Relaxed structures: Pm-3m LaCd(111) on P4/mmm FePt(101)

1 cell of LaCd(111) on 2 of FePt(101), with [1-10] along [1-1-1]; the film is strained by −1.2% and −3.7% in the plane and +2.6% along its normal. The learned potential PET-MAD placed the film on the substrate, for up to three pairs of terminations. DFT then relaxed up to 6 Å on each side of the interface, with the rest of the substrate held and the rest of the film rigid, and the same atoms of each slab alone.

The interface (6 Cd, 12 Fe, 6 La and 12 Pt atoms), relaxed in r2SCAN+rVV10:
36
Lattice="2.7272 4.6038 0 -2.7272 4.6038 0 0 0 38.4" pbc="T T F"
Fe 0 1.13 6.502
Pt -1.364 3.432 6.502
Pt 1.364 3.432 6.502
Fe 0 5.734 6.502
Fe 0 2.746 8.699
Pt -1.364 5.048 8.699
Pt 1.364 5.048 8.699
Fe 0 7.349 8.699
Fe 0 4.361 10.896
Pt -1.364 6.663 10.896
Pt 1.364 6.663 10.896
Fe 0 8.965 10.896
Fe -0.002 1.4 13.098
Pt -1.366 3.689 13.09
Pt 1.366 3.686 13.091
Fe 0.002 6.006 13.116
Fe -0.002 2.986 15.287
Pt -1.368 5.303 15.272
Pt 1.367 5.297 15.274
Fe 0.002 7.598 15.353
Fe -0.005 4.476 17.343
Pt -1.366 6.837 17.542
Pt 1.368 6.83 17.546
Fe 0.003 9.103 17.479
Cd 0.006 3.123 19.781
La 0.001 6.276 20.132
Cd 0.001 0.201 21.678
La 0.001 3.246 22.988
Cd 0.001 6.349 23.909
La 0.001 0.234 25.198
Cd 0.001 3.303 26.355
La 0.009 6.404 27.431
Cd 0.012 0.296 28.686
La 0.013 3.39 29.798
Cd 0.014 6.5 30.852
La 0.02 0.383 31.971

The strained slab of Pm-3m LaCd(111) alone (6 Cd and 6 La atoms), relaxed in r2SCAN+rVV10:
12
Lattice="2.7272 4.6038 0 -2.7272 4.6038 0 0 0 25.6" pbc="T T F"
Cd -0.034 3.158 6.684
La -0.034 6.285 7.541
Cd -0.034 0.166 8.552
La -0.033 3.229 9.903
Cd -0.032 6.32 10.917
La -0.03 0.21 12.117
Cd -0.03 3.279 13.274
La -0.021 6.381 14.35
Cd -0.019 0.273 15.605
La -0.017 3.367 16.717
Cd -0.016 6.477 17.771
La -0.011 0.36 18.891

The interface (6 Cd, 12 Fe, 6 La and 12 Pt atoms), relaxed in r2SCAN+rVV10:
36
Lattice="2.7272 4.6038 0 -2.7272 4.6038 0 0 0 38.4" pbc="T T F"
Fe 0 1.13 6.831
Pt -1.364 3.432 6.831
Pt 1.364 3.432 6.831
Fe 0 5.734 6.831
Fe 0 2.746 9.028
Pt -1.364 5.048 9.028
Pt 1.364 5.048 9.028
Fe 0 7.349 9.028
Fe 0 4.361 11.225
Pt -1.364 6.663 11.225
Pt 1.364 6.663 11.225
Fe 0 8.965 11.225
Fe 0.007 1.371 13.421
Pt -1.358 3.649 13.436
Pt 1.359 3.663 13.432
Fe -0.007 5.964 13.374
Pt -1.345 5.323 15.579
Pt 1.348 5.341 15.572
Fe -0.003 7.528 15.607
Fe 0.008 3.01 15.789
Fe -0.01 9.05 17.419
Fe 0.005 4.504 17.838
Pt -1.377 6.824 18.059
Pt 1.377 6.838 18.06
La 0.008 9.089 19.862
Cd 0.007 5.952 20.388
La 0.004 2.832 21.315
Cd 0.002 8.959 23.02
La 0.001 5.869 23.821
Cd 0.001 2.773 25.083
La 0.001 8.912 26.24
Cd 0.003 5.819 27.393
La 0.006 2.732 28.459
Cd 0.007 8.856 29.841
La 0.011 5.762 30.789
Cd 0.013 2.652 31.651

The strained slab of Pm-3m LaCd(111) alone (6 Cd and 6 La atoms), relaxed in r2SCAN+rVV10:
12
Lattice="2.7272 4.6038 0 -2.7272 4.6038 0 0 0 25.6" pbc="T T F"
La -0.003 9.038 6.758
Cd -0.003 5.945 7.744
La -0.004 2.883 8.94
Cd -0.005 9.003 10.068
La -0.006 5.899 11.199
Cd -0.007 2.792 12.325
La -0.007 8.93 13.482
Cd -0.006 5.837 14.635
La -0.002 2.75 15.701
Cd -0.002 8.874 17.082
La 0.002 5.78 18.03
Cd 0.004 2.67 18.893
